Relaxed structures from a DFT study of the coincidence interface of Mo(110) with TiN(001)

They can include metastable forms and reference structures, such as a clean host or a free molecule. Learned potentials proposed many of the starting structures, and made any amorphous part.

A periodic cell (Mo69N40Ti40), relaxed in r2SCAN with the first 32 atoms held:
149
Lattice="8.1857 0 0 1.819 10.29 0 0 0 22.2019" pbc="T T T"
Mo 4.085 3.926 1.111
Mo 5.914 6.377 1.111
Mo 2.296 1.406 1.219
Mo 7.702 8.897 1.219
Mo 7.676 1.219 1.426
Mo 5.025 1.287 1.382
Mo 6.89 3.856 1.402
Mo 3.109 6.447 1.402
Mo 4.973 9.016 1.382
Mo 2.322 9.084 1.426
Mo 1.296 3.853 1.473
Mo 8.702 6.45 1.473
N 4.09 0.006 20.855
N 6.087 2.063 20.915
N 3.911 8.24 20.915
N 8.182 0.006 21.033
Ti 6.169 0.065 21.027
Ti 4.034 2.012 20.983
Ti 6.021 4.099 21.026
Ti 3.978 6.204 21.026
Ti 5.964 8.291 20.983
Ti 3.829 10.238 21.027
N 2.019 2.012 21.074
Ti 8.172 2.114 21.125
N 4.009 4.093 21.107
N 8.087 4.115 21.113
Ti 1.993 4.153 21.085
Ti 8.005 6.15 21.085
N 1.911 6.188 21.113
N 5.989 6.21 21.107
Ti 1.826 8.189 21.125
N 7.979 8.291 21.074
Mo 3.169 2.589 3.521
Mo 5.872 2.567 3.506
Mo 4.991 5.137 3.506
Mo 4.111 7.703 3.507
Mo 6.813 7.683 3.522
Mo 5.903 10.28 3.473
Mo 1.362 0.026 3.572
Mo 0.448 2.538 3.582
Mo 2.293 5.131 3.562
Mo 7.689 5.142 3.561
Mo 9.533 7.731 3.583
Mo 8.62 10.239 3.565
Mo 2.273 1.256 5.766
Mo 4.982 1.262 5.769
Mo 7.7 1.261 5.779
Mo 1.344 3.833 5.779
Mo 4.081 3.837 5.772
Mo 6.794 3.839 5.778
Mo 3.169 6.411 5.779
Mo 5.888 6.407 5.772
Mo 8.616 6.408 5.792
Mo 2.267 8.976 5.781
Mo 4.994 8.973 5.774
Mo 7.702 8.976 5.771
Mo 3.167 2.541 8.003
Mo 5.882 2.536 7.986
Mo 8.626 2.528 7.981
Mo 2.239 5.109 7.995
Mo 4.975 5.114 8.02
Mo 7.699 5.11 8.022
Mo 4.067 7.675 7.996
Mo 6.786 7.666 8.037
Mo 9.495 7.669 8.024
Mo 3.161 10.245 7.993
Mo 5.895 10.247 7.982
Mo 8.612 10.24 8.009
Mo 2.269 1.235 10.19
Mo 7.707 1.205 10.204
Mo 1.32 3.759 10.206
Mo 4.059 3.849 10.214
Mo 6.848 3.793 10.195
Mo 3.03 6.362 10.185
Mo 4.934 8.929 10.244
Mo 7.678 8.929 10.23
Mo 2.234 8.979 10.235
Mo 5.004 1.27 10.259
Mo 5.877 6.361 10.286
Mo 8.584 6.373 10.338
Mo 6.401 0.103 12.361
Mo 3.738 2.07 12.41
Mo 8.389 2.369 12.387
Mo 5.661 4.037 12.435
Mo 1.636 7.869 12.4
Mo 6.2 8.226 12.397
Mo 3.588 10.102 12.36
Mo 2.209 4.491 12.473
Mo 4.201 6.292 12.481
Ti 4.099 0.015 14.415
Ti 0.004 0.019 14.488
Ti 2.002 2.095 14.52
Ti 6.107 2.087 14.497
Ti 8.108 4.193 14.541
Ti 3.921 8.253 14.533
N 2.039 0.016 14.56
N 6.155 0.035 14.553
N 4.039 2.066 14.588
N 8.157 2.108 14.569
N 6.066 4.141 14.569
N 1.971 4.167 14.623
Ti 4.013 4.155 14.57
Ti 1.903 6.212 14.619
N 3.988 6.215 14.643
Ti 6.068 6.183 14.601
N 1.863 8.248 14.592
Ti 8.013 8.242 14.573
N 5.983 8.26 14.581
N 8.057 6.199 14.676
N 4.097 0.02 16.63
Ti 2.047 0.015 16.66
Ti 6.145 0.034 16.656
N 8.189 0.025 16.673
N 2.003 2.079 16.698
Ti 4.047 2.065 16.678
N 6.101 2.082 16.659
Ti 8.151 2.082 16.668
Ti 1.962 4.141 16.719
N 4.01 4.135 16.73
Ti 6.057 4.129 16.703
N 8.103 4.133 16.712
Ti 3.969 6.201 16.725
N 6.01 6.196 16.737
Ti 1.866 8.255 16.707
N 3.918 8.254 16.68
Ti 5.967 8.261 16.683
N 8.012 8.259 16.717
N 1.921 6.196 16.751
Ti 8.056 6.197 16.789
N 2.045 0.014 18.836
Ti 4.094 0.017 18.84
N 6.142 0.016 18.836
N 4.048 2.069 18.84
Ti 6.107 2.066 18.848
N 5.959 8.249 18.848
Ti 8.186 0.016 18.88
Ti 1.99 2.062 18.9
N 8.144 2.067 18.871
N 1.956 4.124 18.914
Ti 3.998 4.121 18.928
N 6.053 4.129 18.882
Ti 8.105 4.117 18.899
Ti 1.903 6.195 18.9
N 3.956 6.185 18.889
Ti 6.01 6.191 18.921
N 8.053 6.188 18.944
N 1.863 8.252 18.888
Ti 3.902 8.256 18.852
Ti 8.015 8.255 18.894

A periodic cell (Mo69N40Ti40), relaxed in r2SCAN with the first 32 atoms held:
149
Lattice="8.1857 0 0 1.819 10.29 0 0 0 22.2019" pbc="T T T"
Mo 4.085 3.926 1.111
Mo 5.914 6.377 1.111
Mo 2.296 1.406 1.219
Mo 7.702 8.897 1.219
Mo 7.676 1.219 1.426
Mo 5.025 1.287 1.382
Mo 6.89 3.856 1.402
Mo 3.109 6.447 1.402
Mo 4.973 9.016 1.382
Mo 2.322 9.084 1.426
Mo 1.296 3.853 1.473
Mo 8.702 6.45 1.473
N 4.09 0.006 20.855
N 6.087 2.063 20.915
N 3.911 8.24 20.915
N 8.182 0.006 21.033
Ti 6.169 0.065 21.027
Ti 4.034 2.012 20.983
Ti 6.021 4.099 21.026
Ti 3.978 6.204 21.026
Ti 5.964 8.291 20.983
Ti 3.829 10.238 21.027
N 2.019 2.012 21.074
Ti 8.172 2.114 21.125
N 4.009 4.093 21.107
N 8.087 4.115 21.113
Ti 1.993 4.153 21.085
Ti 8.005 6.15 21.085
N 1.911 6.188 21.113
N 5.989 6.21 21.107
Ti 1.826 8.189 21.125
N 7.979 8.291 21.074
Mo 4.099 0.009 3.473
Mo 3.186 2.608 3.524
Mo 5.889 2.585 3.507
Mo 5.007 5.158 3.503
Mo 4.127 7.728 3.507
Mo 6.829 7.705 3.524
Mo 1.379 0.047 3.572
Mo 0.467 2.558 3.584
Mo 2.311 5.153 3.558
Mo 7.704 5.163 3.559
Mo 9.548 7.755 3.586
Mo 8.64 10.26 3.569
Mo 2.313 1.291 5.767
Mo 5.015 1.302 5.77
Mo 7.736 1.298 5.782
Mo 1.376 3.87 5.778
Mo 4.113 3.875 5.762
Mo 6.82 3.878 5.771
Mo 3.209 6.445 5.776
Mo 5.916 6.452 5.773
Mo 8.652 6.453 5.778
Mo 2.305 9.016 5.788
Mo 5.025 9.015 5.781
Mo 7.725 9.019 5.776
Mo 1.404 0.015 8.012
Mo 4.115 0 8.028
Mo 6.832 0.013 8.002
Mo 0.487 2.588 7.968
Mo 3.217 2.598 8.006
Mo 5.923 2.595 7.979
Mo 2.307 5.168 7.98
Mo 5.026 5.176 8.027
Mo 7.743 5.165 7.987
Mo 1.373 7.739 7.997
Mo 6.838 7.735 8.043
Mo 4.138 7.751 8.025
Mo 2.32 1.307 10.194
Mo 7.753 1.29 10.18
Mo 1.369 3.835 10.198
Mo 6.917 3.908 10.171
Mo 3.139 6.435 10.186
Mo 8.697 6.484 10.194
Mo 2.301 9.057 10.209
Mo 5.063 1.351 10.257
Mo 4.115 3.888 10.254
Mo 5.912 6.417 10.287
Mo 5.02 8.991 10.347
Mo 7.739 8.994 10.268
Mo 6.499 0.211 12.307
Mo 1.612 0.056 12.363
Mo 3.73 2.034 12.421
Mo 8.362 2.407 12.398
Mo 1.758 7.876 12.399
Mo 5.775 4.085 12.487
Mo 2.194 4.537 12.502
Mo 7.937 5.716 12.454
Mo 4.204 6.195 12.508
Ti 5.883 10.265 14.441
Ti 1.984 2.093 14.53
Ti 6.067 2.055 14.517
Ti 7.94 8.227 14.468
N 3.821 10.285 14.509
N 7.934 10.284 14.469
Ti 9.969 10.284 14.523
N 4.014 2.043 14.587
N 8.126 2.085 14.588
Ti 3.99 4.121 14.623
N 6.029 4.099 14.642
Ti 8.084 4.123 14.605
Ti 1.887 6.199 14.623
Ti 5.994 6.185 14.641
N 8.014 6.176 14.588
N 1.831 8.229 14.576
Ti 3.915 8.238 14.574
N 5.937 8.234 14.568
N 1.954 4.146 14.662
N 3.947 6.194 14.653
Ti 2.03 0.001 16.634
N 4.075 0.004 16.614
Ti 6.119 0.001 16.627
N 8.168 0.004 16.678
Ti 4.029 2.044 16.68
N 1.983 2.06 16.707
N 6.078 2.052 16.672
Ti 8.128 2.062 16.696
Ti 6.03 4.104 16.728
N 8.079 4.125 16.75
Ti 3.95 6.192 16.739
N 5.987 6.176 16.75
Ti 8.025 6.188 16.719
Ti 1.835 8.243 16.675
N 3.888 8.241 16.681
Ti 5.945 8.244 16.726
N 7.989 8.239 16.681
Ti 1.949 4.121 16.752
N 3.988 4.118 16.756
N 1.893 6.182 16.751
N 2.032 0.007 18.835
Ti 4.083 0.004 18.833
N 6.134 0.004 18.828
N 4.037 2.059 18.842
Ti 3.892 8.248 18.845
Ti 8.175 0.005 18.877
Ti 6.096 2.048 18.852
Ti 1.98 2.053 18.907
N 8.135 2.057 18.879
N 1.944 4.118 18.925
Ti 3.986 4.114 18.932
N 6.042 4.12 18.892
Ti 8.094 4.11 18.907
Ti 1.889 6.19 18.902
N 3.944 6.178 18.896
Ti 6.004 6.185 18.916
N 8.042 6.184 18.916
N 1.85 8.244 18.874
N 5.952 8.241 18.86
Ti 8.004 8.25 18.907

A periodic cell (Mo69N40Ti40), relaxed in r2SCAN with the first 32 atoms held:
149
Lattice="8.1857 0 0 1.819 10.29 0 0 0 22.2019" pbc="T T T"
Mo 4.085 3.926 1.111
Mo 5.914 6.377 1.111
Mo 2.296 1.406 1.219
Mo 7.702 8.897 1.219
Mo 7.676 1.219 1.426
Mo 5.025 1.287 1.382
Mo 6.89 3.856 1.402
Mo 3.109 6.447 1.402
Mo 4.973 9.016 1.382
Mo 2.322 9.084 1.426
Mo 1.296 3.853 1.473
Mo 8.702 6.45 1.473
N 4.09 0.006 20.855
N 6.087 2.063 20.915
N 3.911 8.24 20.915
N 8.182 0.006 21.033
Ti 6.169 0.065 21.027
Ti 4.034 2.012 20.983
Ti 6.021 4.099 21.026
Ti 3.978 6.204 21.026
Ti 5.964 8.291 20.983
Ti 3.829 10.238 21.027
N 2.019 2.012 21.074
Ti 8.172 2.114 21.125
N 4.009 4.093 21.107
N 8.087 4.115 21.113
Ti 1.993 4.153 21.085
Ti 8.005 6.15 21.085
N 1.911 6.188 21.113
N 5.989 6.21 21.107
Ti 1.826 8.189 21.125
N 7.979 8.291 21.074
Mo 4.074 0.004 3.472
Mo 3.161 2.6 3.525
Mo 5.865 2.58 3.508
Mo 4.984 5.147 3.506
Mo 4.103 7.716 3.508
Mo 6.805 7.693 3.518
Mo 1.352 0.042 3.571
Mo 8.624 2.551 3.585
Mo 2.285 5.137 3.565
Mo 7.681 5.153 3.561
Mo 9.526 7.743 3.582
Mo 8.612 10.252 3.569
Mo 2.253 1.285 5.771
Mo 4.964 1.29 5.775
Mo 7.682 1.291 5.785
Mo 1.326 3.857 5.79
Mo 4.068 3.856 5.779
Mo 6.775 3.858 5.785
Mo 3.16 6.425 5.774
Mo 5.877 6.424 5.773
Mo 8.606 6.43 5.783
Mo 2.253 8.999 5.783
Mo 4.979 8.997 5.768
Mo 7.683 9.004 5.761
Mo 1.325 -0.001 7.994
Mo 3.144 2.576 8.015
Mo 5.864 2.576 8.027
Mo 8.587 2.573 8.011
Mo 2.226 5.139 8.005
Mo 4.951 5.128 8.034
Mo 7.664 5.123 8.036
Mo 4.052 7.713 7.981
Mo 6.776 7.697 8.013
Mo 9.493 7.71 7.984
Mo 5.868 10.281 7.978
Mo 8.595 10.28 7.998
Mo 2.238 1.274 10.185
Mo 4.977 1.286 10.235
Mo 7.677 1.258 10.217
Mo 1.269 3.808 10.232
Mo 3.071 6.397 10.178
Mo 5.851 6.42 10.218
Mo 2.222 9.012 10.207
Mo 4.925 8.953 10.244
Mo 7.671 8.991 10.199
Mo 4.044 3.88 10.284
Mo 6.757 3.879 10.334
Mo 8.6 6.453 10.268
Mo 3.663 2.015 12.337
Mo 6.418 0.105 12.356
Mo 8.434 2.342 12.4
Mo 7.789 5.622 12.45
Mo 1.648 7.81 12.392
Mo 6.252 8.182 12.411
Mo 3.594 10.155 12.352
Mo 2.152 4.528 12.493
Mo 4.224 6.265 12.472
Ti 4.118 0.009 14.421
Ti 0.014 0.001 14.493
N 2.055 0 14.549
N 6.169 0.017 14.546
Ti 2.036 2.092 14.495
N 4.074 2.074 14.501
Ti 6.118 2.106 14.488
Ti 3.926 8.231 14.481
Ti 8.021 8.209 14.505
N 8.177 2.079 14.56
Ti 4.079 4.128 14.576
Ti 8.116 4.113 14.633
Ti 1.916 6.177 14.599
N 3.992 6.189 14.626
Ti 6.031 6.156 14.635
N 8.057 6.155 14.649
N 1.87 8.22 14.582
N 5.989 8.247 14.58
N 2.004 4.138 14.651
N 6.082 4.119 14.656
N 4.108 0.012 16.616
Ti 6.156 0.013 16.645
N 6.113 2.059 16.649
N 0.014 0.007 16.667
Ti 2.058 0 16.65
N 2.019 2.062 16.693
Ti 4.066 2.056 16.657
Ti 8.159 2.06 16.669
Ti 1.987 4.12 16.732
N 4.02 4.124 16.731
N 1.927 6.177 16.747
Ti 3.978 6.188 16.713
Ti 1.871 8.239 16.682
N 3.923 8.24 16.665
N 8.017 8.241 16.701
Ti 5.973 8.258 16.674
Ti 6.06 4.118 16.772
N 8.116 4.121 16.755
N 6.018 6.186 16.751
Ti 8.057 6.177 16.764
N 2.05 0.007 18.83
Ti 4.098 0.01 18.831
N 6.147 0.007 18.831
N 4.053 2.061 18.834
Ti 6.111 2.055 18.848
N 5.963 8.244 18.842
Ti 0.006 0.007 18.872
Ti 1.998 2.052 18.905
N 8.151 2.057 18.875
N 1.961 4.117 18.918
Ti 4.001 4.114 18.923
N 6.057 4.121 18.91
Ti 8.111 4.109 18.896
Ti 1.911 6.192 18.902
N 3.959 6.18 18.888
Ti 6.013 6.187 18.916
N 8.058 6.184 18.93
N 1.867 8.244 18.874
Ti 8.02 8.25 18.904
Ti 3.904 8.251 18.858

A periodic cell (Mo71N40Ti40), relaxed in r2SCAN with the first 32 atoms held:
151
Lattice="8.1857 0 0 1.819 10.29 0 0 0 22.2019" pbc="T T T"
Mo 4.084 3.925 1.111
Mo 5.913 6.376 1.111
Mo 2.295 1.405 1.219
Mo 7.701 8.897 1.219
Mo 7.675 1.218 1.426
Mo 5.024 1.286 1.382
Mo 6.889 3.855 1.402
Mo 3.108 6.447 1.402
Mo 4.972 9.016 1.382
Mo 2.321 9.083 1.426
Mo 1.295 3.852 1.473
Mo 8.701 6.45 1.473
N 4.089 0.006 20.855
N 6.086 2.063 20.915
N 3.91 8.239 20.915
N 8.182 0.006 21.033
Ti 6.168 0.065 21.027
Ti 4.033 2.012 20.983
Ti 6.02 4.098 21.026
Ti 3.977 6.203 21.026
Ti 5.963 8.29 20.983
Ti 3.828 10.237 21.027
N 2.018 2.011 21.074
Ti 8.171 2.113 21.125
N 4.009 4.093 21.107
N 8.086 4.114 21.113
Ti 1.992 4.153 21.085
Ti 8.004 6.149 21.085
N 1.911 6.188 21.113
N 5.988 6.209 21.107
Ti 1.825 8.188 21.125
N 7.978 8.291 21.074
Mo 1.369 0.047 3.545
Mo 4.089 0.006 3.451
Mo 3.175 2.607 3.5
Mo 5.877 2.582 3.489
Mo 2.3 5.144 3.542
Mo 4.998 5.151 3.482
Mo 7.697 5.157 3.542
Mo 4.119 7.72 3.489
Mo 6.822 7.695 3.5
Mo 8.628 10.254 3.545
Mo 0.455 2.554 3.565
Mo 9.542 7.747 3.565
Mo 2.289 1.29 5.728
Mo 4.995 1.3 5.724
Mo 7.714 1.295 5.738
Mo 1.359 3.865 5.747
Mo 4.095 3.869 5.733
Mo 6.807 3.87 5.741
Mo 3.19 6.432 5.741
Mo 5.902 6.432 5.733
Mo 8.638 6.436 5.747
Mo 2.282 9.007 5.738
Mo 5.001 9.002 5.724
Mo 7.707 9.011 5.728
Mo 1.356 0.007 7.936
Mo 4.089 0.006 7.937
Mo 6.822 0.004 7.936
Mo 0.46 2.587 7.93
Mo 5.906 2.594 7.934
Mo 4.09 7.708 7.934
Mo 9.536 7.714 7.93
Mo 3.179 2.591 7.955
Mo 2.274 5.148 7.962
Mo 4.998 5.151 7.982
Mo 7.722 5.154 7.962
Mo 6.817 7.71 7.955
Mo 2.233 1.324 10.108
Mo 5.061 1.389 10.082
Mo 4.935 8.913 10.082
Mo 7.764 8.977 10.108
Mo 7.72 1.271 10.163
Mo 1.351 3.822 10.19
Mo 4.108 3.898 10.238
Mo 6.904 3.889 10.169
Mo 3.093 6.412 10.169
Mo 5.889 6.403 10.238
Mo 8.645 6.48 10.19
Mo 2.276 9.03 10.163
Mo 4.089 0.006 11.918
Mo 1.521 0.045 12.342
Mo 8.475 10.257 12.342
Mo 3.507 2.385 12.419
Mo 8.349 2.421 12.401
Mo 1.648 7.881 12.401
Mo 6.49 7.917 12.419
Mo 5.803 4.131 12.52
Mo 2.083 4.569 12.544
Mo 7.913 5.733 12.544
Mo 4.194 6.17 12.52
N 2.015 0.005 14.536
Ti 4.089 0.006 14.53
N 6.163 0.006 14.536
Ti 6.064 2.057 14.5
Ti 3.933 8.245 14.5
Ti 8.182 0.006 14.644
Ti 1.958 2.082 14.592
N 4.001 2.078 14.572
N 8.115 2.084 14.606
N 1.881 8.218 14.606
N 5.995 8.224 14.572
Ti 8.039 8.219 14.592
Ti 3.983 4.139 14.677
N 6.027 4.098 14.669
Ti 8.084 4.105 14.679
N 1.942 4.153 14.7
N 8.055 6.149 14.7
Ti 1.912 6.197 14.679
N 3.97 6.203 14.669
Ti 6.013 6.163 14.677
Ti 2.04 -0.001 16.684
N 4.089 0.006 16.652
Ti 6.138 0.012 16.684
N 8.182 0.006 16.724
N 1.99 2.062 16.743
Ti 4.03 2.056 16.706
N 6.082 2.06 16.685
Ti 8.13 2.069 16.725
Ti 1.867 8.232 16.725
N 3.915 8.242 16.685
Ti 5.967 8.245 16.706
N 8.006 8.24 16.743
Ti 1.955 4.124 16.787
N 3.994 4.124 16.783
Ti 6.034 4.104 16.761
N 8.085 4.123 16.788
N 1.911 6.179 16.788
Ti 3.962 6.198 16.761
N 6.002 6.177 16.783
Ti 8.042 6.177 16.787
Ti 4.089 0.006 18.833
N 2.039 0.004 18.857
N 6.138 0.007 18.857
Ti 8.182 0.006 18.871
Ti 1.987 2.051 18.922
N 4.041 2.06 18.859
Ti 6.097 2.053 18.871
N 8.138 2.059 18.899
N 1.948 4.117 18.946
Ti 3.992 4.114 18.936
N 6.046 4.122 18.908
Ti 8.097 4.108 18.922
Ti 1.899 6.193 18.922
N 3.951 6.18 18.908
Ti 6.005 6.188 18.936
N 8.048 6.184 18.946
N 1.859 8.243 18.899
Ti 3.899 8.249 18.871
N 5.956 8.241 18.859
Ti 8.01 8.25 18.922

A slab (Mo70N40Ti40), relaxed in r2SCAN with the first 32 atoms held:
150
Lattice="8.1857 0 0 1.819 10.29 0 0 0 33.2464" pbc="T T F"
N 4.089 0.005 12.913
Ti 4.034 2.011 13.041
N 6.086 2.062 12.972
N 3.911 8.238 12.972
Ti 5.963 8.289 13.041
N 8.182 0.005 13.091
Ti 6.168 0.064 13.085
N 2.019 2.01 13.131
Ti 6.02 4.098 13.084
Ti 1.993 4.152 13.143
Ti 8.005 6.148 13.143
Ti 3.977 6.202 13.084
N 7.979 8.29 13.131
Ti 3.829 10.236 13.085
Ti 8.172 2.113 13.183
N 4.009 4.092 13.165
N 8.086 4.113 13.17
N 1.911 6.187 13.17
N 5.988 6.208 13.165
Ti 1.825 8.187 13.183
Mo 4.084 3.924 15.37
Mo 5.913 6.376 15.37
Mo 2.296 1.404 15.478
Mo 7.701 8.896 15.478
Mo 5.024 1.285 15.642
Mo 4.973 9.015 15.642
Mo 7.676 1.217 15.685
Mo 1.295 3.851 15.733
Mo 6.889 3.854 15.661
Mo 3.108 6.446 15.661
Mo 8.702 6.449 15.733
Mo 2.321 9.083 15.685
N 2.043 0.005 6.55
N 6.135 0.005 6.55
N 4.043 2.067 6.557
N 8.138 2.067 6.56
N 1.952 4.123 6.583
N 6.045 4.124 6.575
N 3.953 6.176 6.575
N 8.045 6.177 6.583
N 1.859 8.233 6.56
N 5.954 8.233 6.557
Ti 4.089 0.005 6.719
Ti 8.182 0.005 6.741
Ti 6.091 2.07 6.735
Ti 3.906 8.231 6.735
Ti 1.997 2.068 6.753
Ti 3.998 4.125 6.763
Ti 8.091 4.125 6.765
Ti 1.906 6.175 6.765
Ti 5.999 6.175 6.763
Ti 8 8.232 6.753
N 4.089 0.005 8.725
Ti 2.037 0.005 8.767
Ti 6.141 0.005 8.767
N 8.182 0.005 8.766
N 1.996 2.065 8.786
Ti 4.041 2.066 8.775
N 6.092 2.065 8.75
Ti 8.14 2.064 8.774
Ti 1.952 4.121 8.8
N 3.997 4.122 8.801
Ti 6.045 4.125 8.793
N 8.091 4.122 8.797
N 1.906 6.178 8.797
Ti 3.952 6.175 8.793
N 6 6.178 8.801
Ti 8.045 6.18 8.8
Ti 1.857 8.236 8.774
N 3.906 8.235 8.75
Ti 5.956 8.234 8.775
N 8.001 8.235 8.786
N 2.039 0.004 10.923
Ti 4.089 0.005 10.88
N 6.14 0.006 10.923
Ti 8.182 0.005 10.909
Ti 1.989 2.057 10.929
N 4.042 2.064 10.923
Ti 6.102 2.06 10.892
Ti 8.098 4.114 10.932
Ti 1.9 6.187 10.932
Ti 3.895 8.241 10.892
N 5.955 8.237 10.923
Ti 8.008 8.243 10.929
N 8.141 2.063 10.956
N 1.951 4.12 10.983
Ti 3.994 4.117 10.959
N 6.046 4.125 10.954
N 3.951 6.175 10.954
Ti 6.003 6.183 10.959
N 8.046 6.18 10.983
N 1.856 8.237 10.956
Mo 4.089 0.005 17.726
Mo 1.366 0.043 17.829
Mo 0.46 2.552 17.838
Mo 3.176 2.599 17.776
Mo 5.878 2.579 17.762
Mo 2.304 5.145 17.818
Mo 4.999 5.15 17.759
Mo 7.693 5.155 17.818
Mo 4.119 7.722 17.762
Mo 6.821 7.702 17.776
Mo 9.537 7.748 17.838
Mo 8.631 10.257 17.829
Mo 2.294 1.281 20.024
Mo 4.993 1.293 20.029
Mo 7.707 1.29 20.035
Mo 1.357 3.858 20.024
Mo 4.101 3.86 20.02
Mo 6.816 3.863 20.021
Mo 3.182 6.437 20.021
Mo 5.896 6.44 20.02
Mo 8.64 6.442 20.024
Mo 2.291 9.01 20.035
Mo 5.004 9.007 20.029
Mo 7.703 9.019 20.024
Mo 0.462 2.578 22.245
Mo 7.719 5.139 22.23
Mo 2.278 5.162 22.23
Mo 4.999 5.15 22.242
Mo 9.535 7.723 22.245
Mo 1.355 0.011 22.257
Mo 4.089 0.005 22.296
Mo 6.823 -0.001 22.257
Mo 3.175 2.586 22.257
Mo 5.883 2.557 22.258
Mo 4.114 7.743 22.258
Mo 6.822 7.714 22.257
Mo 6.825 3.876 24.428
Mo 3.172 6.424 24.428
Mo 2.283 1.272 24.493
Mo 4.991 1.317 24.519
Mo 7.692 1.315 24.473
Mo 1.34 3.867 24.462
Mo 4.105 3.856 24.483
Mo 5.892 6.444 24.483
Mo 8.657 6.433 24.462
Mo 2.305 8.985 24.473
Mo 5.006 8.983 24.519
Mo 7.714 9.029 24.493
Mo 1.166 0.119 26.625
Mo 3.043 2.578 26.557
Mo 8.608 2.611 26.563
Mo 2.331 5.09 26.605
Mo 7.666 5.21 26.605
Mo 1.389 7.689 26.563
Mo 6.954 7.723 26.557
Mo 8.831 10.181 26.625
Mo 5.408 4.016 26.795
Mo 4.589 6.284 26.795

A slab (Mo70N40Ti40), relaxed in r2SCAN with the first 32 atoms held:
150
Lattice="8.1857 0 0 1.819 10.29 0 0 0 33.0933" pbc="T T F"
N 4.09 0.007 14.996
Ti 4.034 2.012 15.123
N 6.087 2.063 15.055
N 3.911 8.24 15.055
Ti 5.964 8.291 15.123
N 8.182 0.007 15.174
Ti 6.169 0.066 15.168
N 2.019 2.012 15.214
N 4.01 4.093 15.248
Ti 6.021 4.099 15.166
Ti 1.993 4.153 15.226
Ti 8.005 6.15 15.226
Ti 3.978 6.204 15.166
N 5.989 6.21 15.248
N 7.979 8.291 15.214
Ti 3.829 10.238 15.168
Ti 8.172 2.114 15.266
N 8.087 4.115 15.253
N 1.911 6.189 15.253
Ti 1.826 8.189 15.266
Mo 4.085 3.926 17.453
Mo 5.914 6.377 17.453
Mo 2.296 1.406 17.561
Mo 7.702 8.898 17.561
Mo 5.025 1.287 17.724
Mo 6.89 3.856 17.744
Mo 3.109 6.448 17.744
Mo 4.973 9.016 17.724
Mo 7.676 1.219 17.768
Mo 1.296 3.853 17.815
Mo 8.702 6.451 17.815
Mo 2.322 9.084 17.768
Mo 3.59 2.138 6.65
Mo 6.409 8.166 6.65
Mo 1.974 0.206 6.663
Mo 8.509 2.039 6.677
Mo 6.049 4.439 6.706
Mo 3.949 5.864 6.706
Mo 1.489 8.264 6.677
Mo 8.025 10.097 6.663
Mo 1.912 4.197 6.761
Mo 8.086 6.107 6.761
Ti 4.09 0.007 8.6
N 2.043 0.001 8.705
N 6.136 0.012 8.705
Ti 8.182 0.007 8.653
Ti 1.995 2.089 8.725
N 4.036 2.066 8.677
Ti 6.083 2.079 8.74
N 8.136 2.063 8.707
Ti 4.007 4.12 8.69
N 6.044 4.124 8.741
N 3.955 6.18 8.741
Ti 5.992 6.184 8.69
N 1.863 8.24 8.707
Ti 3.916 8.224 8.74
N 5.962 8.237 8.677
Ti 8.003 8.215 8.725
N 1.949 4.137 8.823
Ti 8.08 4.11 8.794
Ti 1.918 6.193 8.794
N 8.05 6.167 8.823
N 4.09 0.007 10.776
Ti 6.135 0.015 10.831
N 8.182 0.007 10.828
Ti 4.048 2.059 10.839
N 6.089 2.066 10.819
N 3.91 8.237 10.819
Ti 5.95 8.244 10.839
Ti 3.863 10.288 10.831
N 1.996 2.065 10.878
Ti 8.13 2.059 10.856
Ti 1.955 4.127 10.935
N 3.997 4.127 10.881
Ti 6.039 4.12 10.875
N 8.092 4.123 10.895
N 1.906 6.18 10.895
Ti 3.96 6.184 10.875
N 6.002 6.176 10.881
Ti 8.043 6.176 10.935
Ti 1.869 8.244 10.856
N 8.002 8.238 10.878
N 2.041 0.007 12.989
Ti 4.09 0.007 12.975
N 6.138 0.006 12.989
Ti 8.182 0.007 13.022
Ti 1.989 2.054 13.045
N 4.041 2.063 12.988
Ti 6.098 2.053 12.965
N 8.141 2.057 13.03
N 6.046 4.126 13.033
Ti 8.096 4.111 13.031
Ti 1.903 6.192 13.031
N 3.953 6.177 13.033
N 1.857 8.246 13.03
Ti 3.901 8.25 12.965
N 5.957 8.241 12.988
Ti 8.009 8.249 13.045
N 1.95 4.119 13.076
Ti 3.995 4.115 13.078
Ti 6.003 6.189 13.078
N 8.048 6.185 13.076
Mo 4.09 0.007 19.801
Mo 5.88 2.579 19.84
Mo 4.999 5.152 19.84
Mo 4.118 7.724 19.84
Mo 1.366 0.044 19.903
Mo 0.459 2.556 19.914
Mo 3.175 2.602 19.856
Mo 2.303 5.146 19.895
Mo 7.696 5.157 19.895
Mo 6.823 7.701 19.856
Mo 9.54 7.747 19.914
Mo 8.632 10.259 19.903
Mo 2.287 1.291 22.096
Mo 4.996 1.295 22.098
Mo 7.715 1.294 22.109
Mo 1.361 3.865 22.111
Mo 4.097 3.864 22.097
Mo 6.813 3.865 22.102
Mo 3.185 6.438 22.102
Mo 5.901 6.439 22.097
Mo 8.638 6.438 22.111
Mo 2.283 9.009 22.109
Mo 5.003 9.009 22.098
Mo 7.712 9.012 22.096
Mo 1.361 0.004 24.342
Mo 4.09 0.007 24.34
Mo 6.819 0.009 24.342
Mo 3.182 2.579 24.342
Mo 5.905 2.578 24.341
Mo 8.641 2.582 24.344
Mo 7.723 5.149 24.342
Mo 2.276 5.154 24.342
Mo 4.999 5.152 24.342
Mo 4.094 7.725 24.341
Mo 6.817 7.725 24.342
Mo 9.543 7.721 24.344
Mo 2.274 1.291 26.462
Mo 5 1.294 26.466
Mo 7.723 1.292 26.462
Mo 1.356 3.863 26.465
Mo 4.09 3.864 26.461
Mo 6.822 3.868 26.467
Mo 3.177 6.436 26.467
Mo 5.908 6.439 26.461
Mo 8.643 6.44 26.465
Mo 2.275 9.011 26.462
Mo 4.998 9.01 26.466
Mo 7.724 9.012 26.462
